Relaxed structures: Pnnm Pd2B(010) on Pm-3n Cr3Si(100)

4 cells of Pd2B(010) on 3 of Cr3Si(100), with [001] along [011]; the film is strained by +0.8% and +0.7% in the plane and −0.9% along its normal. The learned potential PET-MAD placed the film on the substrate, for up to three pairs of terminations. DFT then relaxed up to 6 Å on each side of the interface, with the rest of the substrate held and the rest of the film rigid, and the same atoms of each slab alone.

The interface (20 B, 54 Cr, 40 Pd and 18 Si atoms), relaxed in r2SCAN+rVV10:
132
Lattice="4.4659 4.4659 0 -8.9318 4.4659 0 0 0 38.4" pbc="T T F"
Si -0.002 0.001 6.855
Si -4.468 4.467 6.855
Si -0.002 4.467 6.855
Cr -6.703 3.417 7.089
Cr -2.237 3.417 7.089
Cr 2.229 3.417 7.089
Cr -6.701 5.51 7.09
Cr -2.235 5.51 7.09
Cr 2.231 5.51 7.09
Cr -4.463 2.234 7.86
Cr 0.003 2.234 7.86
Cr -4.463 6.7 7.86
Cr -7.84 4.467 9.138
Cr -5.559 4.467 9.137
Cr -3.374 4.467 9.138
Cr -1.093 4.467 9.137
Cr 1.092 4.467 9.138
Cr 3.373 4.467 9.137
Si -2.232 2.234 9.18
Si 2.234 2.234 9.18
Si -2.232 6.7 9.18
Cr -4.465 2.234 10.211
Cr 0 2.234 10.211
Cr -4.465 6.7 10.211
Si 0 0.002 11.361
Cr -6.699 3.361 11.361
Cr -2.233 3.361 11.361
Cr 2.233 3.361 11.361
Si -4.466 4.468 11.361
Si 0 4.468 11.361
Cr -6.699 5.573 11.361
Cr -2.233 5.573 11.361
Cr 2.233 5.573 11.361
Cr -4.466 2.233 12.464
Cr 0 2.233 12.464
Cr -4.466 6.699 12.464
Si -2.233 2.233 13.581
Si 2.233 2.233 13.581
Cr -7.815 4.466 13.581
Cr -5.582 4.466 13.581
Cr -3.349 4.466 13.581
Cr -1.116 4.466 13.581
Cr 1.116 4.466 13.581
Cr 3.349 4.466 13.581
Si -2.233 6.699 13.581
Cr -0.004 2.24 14.744
Cr -4.462 6.695 14.704
Cr -0.001 6.693 14.704
Cr -2.248 1.129 15.803
Cr -2.249 3.332 15.83
Cr 2.246 3.355 15.793
Si -8.911 4.475 15.782
Si -4.463 4.459 15.797
Si -0.009 4.454 15.801
Cr -6.687 5.59 15.817
Cr -2.229 5.579 15.799
Cr -2.22 7.795 15.809
Cr -4.463 6.693 17.015
Cr 0.023 6.676 17.016
Cr -0.034 2.246 17.061
Cr 3.333 4.432 17.881
Cr 1.11 4.517 17.944
Cr -3.314 4.411 17.989
Cr -7.792 4.475 17.98
Cr -5.54 4.499 17.965
Cr -1.209 4.469 17.968
Si 2.118 2.287 18.063
Si -2.218 6.675 18.069
Si -2.147 2.179 18.201
Cr 0.147 6.568 19.27
Cr -4.784 6.989 19.271
B -6.408 5.455 19.621
Cr 0.306 1.029 19.696
B -2.552 3.6 19.836
Pd -0.2 3.424 20.014
Pd -2.299 7.808 20.121
Pd 2.336 4.832 20.209
Pd -4.413 4.655 20.416
B 0.398 5.272 21.017
B -3.6 6.467 21.059
Pd -1.706 5.24 21.37
Pd -6.708 6.259 21.587
Pd -4.491 8.285 21.725
Pd -3.244 2.613 21.752
Pd -0.617 2.047 22.438
Pd -6.218 3.335 22.734
Pd 1.357 4.348 22.693
Pd -4.093 5.646 22.937
B 3.396 4.675 23.307
B 1.207 2.373 23.375
B -4.26 3.58 23.357
B -2.052 5.837 23.422
Pd -2.286 3.854 24.117
Pd -8.007 4.94 24.177
Pd -0.132 6.115 24.193
Pd -5.831 7.262 24.244
Pd -1.842 1.089 25.089
Pd 0.403 3.265 25.165
Pd -5.152 4.388 25.191
Pd -2.895 6.636 25.221
B -1.523 2.997 25.919
B -7.105 4.113 25.919
B 0.71 5.229 25.919
B -4.872 6.346 25.919
Pd -3.463 2.705 26.705
Pd -1.23 4.938 26.705
Pd -6.812 6.054 26.705
Pd -4.579 8.287 26.705
Pd -0.669 2.141 27.668
Pd -6.251 3.257 27.668
Pd 1.564 4.374 27.668
Pd -4.018 5.49 27.668
B 1.262 2.442 28.464
B -4.32 3.558 28.464
B 3.495 4.675 28.464
B -2.087 5.791 28.464
Pd -2.36 3.832 29.189
Pd -7.942 4.948 29.189
Pd -0.127 6.065 29.189
Pd -5.709 7.181 29.189
Pd -1.792 1.032 30.25
Pd 0.441 3.265 30.25
Pd -5.142 4.382 30.25
Pd -2.909 6.615 30.25
B -1.511 2.986 30.994
B -7.093 4.102 30.994
B 0.722 5.218 30.994
B -4.86 6.335 30.994
Pd -3.449 2.69 31.606
Pd -1.216 4.923 31.606
Pd -6.798 6.04 31.606
Pd -4.565 8.273 31.606

The strained slab of Pnnm Pd2B(010) alone (20 B and 40 Pd atoms), relaxed in r2SCAN+rVV10:
60
Lattice="4.4659 4.4659 0 -8.9318 4.4659 0 0 0 25.6" pbc="T T F"
Pd -1.792 1.042 7.164
Pd 0.441 3.275 7.164
Pd -5.141 4.391 7.165
Pd -2.908 6.624 7.165
B -1.519 3.003 7.724
B -7.101 4.12 7.724
B 0.714 5.237 7.724
B -4.868 6.353 7.724
Pd -3.45 2.702 8.5
Pd -1.216 4.935 8.501
Pd -6.799 6.052 8.499
Pd -4.566 8.284 8.5
Pd -0.658 2.138 9.517
Pd -6.241 3.255 9.518
Pd 1.574 4.371 9.517
Pd -4.008 5.488 9.518
B 1.286 2.429 10.276
B -4.296 3.546 10.276
B 3.519 4.662 10.276
B -2.063 5.779 10.276
Pd -2.363 3.846 11.049
Pd -7.946 4.963 11.049
Pd -0.131 6.079 11.049
Pd -5.713 7.196 11.049
Pd -1.81 1.056 12.011
Pd 0.422 3.289 12.01
Pd -5.16 4.406 12.011
Pd -2.927 6.639 12.011
B -1.506 2.981 12.789
B -7.088 4.098 12.789
B 0.727 5.214 12.789
B -4.856 6.331 12.789
Pd -3.446 2.69 13.576
Pd -1.213 4.923 13.576
Pd -6.795 6.039 13.576
Pd -4.562 8.272 13.576
Pd -0.652 2.126 14.538
Pd -6.234 3.242 14.538
Pd 1.581 4.359 14.538
Pd -4.001 5.475 14.538
B 1.279 2.427 15.335
B -4.303 3.543 15.335
B 3.512 4.66 15.335
B -2.07 5.776 15.335
Pd -2.343 3.817 16.06
Pd -7.925 4.933 16.06
Pd -0.11 6.05 16.06
Pd -5.692 7.166 16.06
Pd -1.776 1.017 17.121
Pd 0.457 3.25 17.121
Pd -5.125 4.367 17.121
Pd -2.892 6.6 17.121
B -1.494 2.97 17.865
B -7.076 4.087 17.865
B 0.739 5.203 17.865
B -4.843 6.32 17.865
Pd -3.432 2.675 18.476
Pd -1.199 4.908 18.476
Pd -6.781 6.025 18.476
Pd -4.548 8.258 18.476

The interface (20 B, 54 Cr, 40 Pd and 18 Si atoms), relaxed in r2SCAN+rVV10:
132
Lattice="4.4659 4.4659 0 -8.9318 4.4659 0 0 0 38.4" pbc="T T F"
Cr 0.002 2.225 6.733
Cr -4.464 6.691 6.733
Cr 0.002 6.691 6.733
Si -2.232 2.236 7.618
Si 2.234 2.236 7.618
Si -2.232 6.702 7.618
Cr -7.916 4.468 7.683
Cr -5.481 4.468 7.682
Cr -3.45 4.468 7.683
Cr -1.015 4.468 7.682
Cr 1.016 4.468 7.683
Cr 3.451 4.468 7.682
Cr -4.466 2.234 8.739
Cr 0 2.234 8.739
Cr -4.466 6.699 8.739
Si -0.001 0.001 9.929
Cr -2.234 1.121 9.891
Cr -2.234 3.345 9.89
Cr 2.232 3.345 9.89
Si -4.467 4.466 9.929
Si -0.001 4.466 9.929
Cr -6.7 5.587 9.891
Cr -2.234 5.587 9.891
Cr -2.234 7.811 9.89
Cr 0.001 2.231 11.062
Cr -4.465 6.697 11.062
Cr 0.001 6.697 11.062
Si -2.233 2.233 12.125
Si 2.233 2.233 12.125
Cr -7.815 4.466 12.125
Cr -5.582 4.466 12.125
Cr -3.349 4.466 12.125
Cr -1.116 4.466 12.125
Cr 1.116 4.466 12.125
Cr 3.349 4.466 12.125
Si -2.233 6.699 12.125
Cr -4.466 2.233 13.242
Cr 0 2.233 13.242
Cr -4.466 6.699 13.242
Si 0.003 0.006 14.368
Cr -2.236 1.122 14.364
Cr -2.235 3.347 14.36
Cr 2.232 3.345 14.363
Si -4.466 4.458 14.374
Si -0.007 4.474 14.369
Cr -6.697 5.589 14.362
Cr -2.234 5.588 14.358
Cr -2.234 7.814 14.365
Cr 0 2.24 15.534
Cr -4.474 6.698 15.519
Cr -4.462 2.24 15.573
Si -2.23 2.256 16.582
Cr -7.82 4.458 16.613
Cr -5.596 4.465 16.602
Cr -3.344 4.478 16.603
Cr -1.12 4.478 16.606
Cr 1.136 4.473 16.572
Cr 3.35 4.465 16.578
Si -6.713 6.678 16.602
Si -2.223 6.68 16.582
Cr 0.002 2.211 17.746
Cr -4.484 6.726 17.683
Cr -4.442 2.255 17.813
Cr -2.2 1.178 18.734
Cr -2.302 7.748 18.712
Cr 2.279 3.316 18.753
Cr -2.263 3.382 18.828
Si -4.462 4.495 18.81
Si 0.049 4.458 18.767
Si -0.044 0.024 18.893
Cr -6.799 5.569 18.884
Cr -2.131 5.596 18.868
Pd -4.367 6.655 20.2
Pd -0.351 2.409 20.34
B -7.61 3.916 20.626
B -2.591 2.249 20.688
B 2.309 2.389 20.696
B -0.855 4.794 20.675
Pd -5.558 4.227 20.845
Pd 1.359 4.552 20.824
Pd -2.68 4.347 21.5
Pd -0.122 6.49 21.858
Pd -7.694 5.571 22.023
Pd 3.381 3.427 22.191
Pd -2.834 7.238 22.59
Pd -1.881 1.743 22.72
Pd 0.027 3.924 22.979
Pd -5.114 5.307 23.15
B -5.441 3.25 23.465
B 2.088 4.331 23.52
B -3.134 5.374 23.541
B 0.017 1.975 23.607
Pd -3.479 3.446 24.308
Pd -1.338 5.824 24.438
Pd 1.904 2.43 24.464
Pd 4.146 4.613 24.477
Pd -6.39 4.056 25.288
Pd 1.422 5.168 25.327
Pd -0.793 2.891 25.421
Pd -4.061 6.289 25.418
B -2.714 2.625 26.133
B -0.481 4.858 26.133
B -6.064 5.975 26.133
B -3.831 8.207 26.133
Pd 0.928 1.217 26.919
Pd -4.654 2.333 26.919
Pd 3.161 3.45 26.919
Pd -2.421 4.566 26.919
Pd -1.86 1.769 27.882
Pd 0.373 4.002 27.882
Pd -5.21 5.119 27.882
Pd -2.977 7.352 27.882
B 0.071 2.07 28.679
B -5.511 3.187 28.679
B 2.304 4.303 28.679
B -3.278 5.42 28.679
Pd -0.202 0.111 29.404
Pd 2.031 2.344 29.404
Pd -3.551 3.46 29.404
Pd -1.318 5.693 29.404
Pd -0.751 2.894 30.464
Pd -6.333 4.01 30.464
Pd 1.482 5.127 30.464
Pd -4.1 6.243 30.464
B -2.702 2.614 31.209
B -0.469 4.847 31.209
B -6.051 5.964 31.209
B -3.819 8.197 31.209
Pd 0.942 1.202 31.82
Pd 3.175 3.435 31.82
Pd -2.407 4.552 31.82
Pd -0.174 6.785 31.82
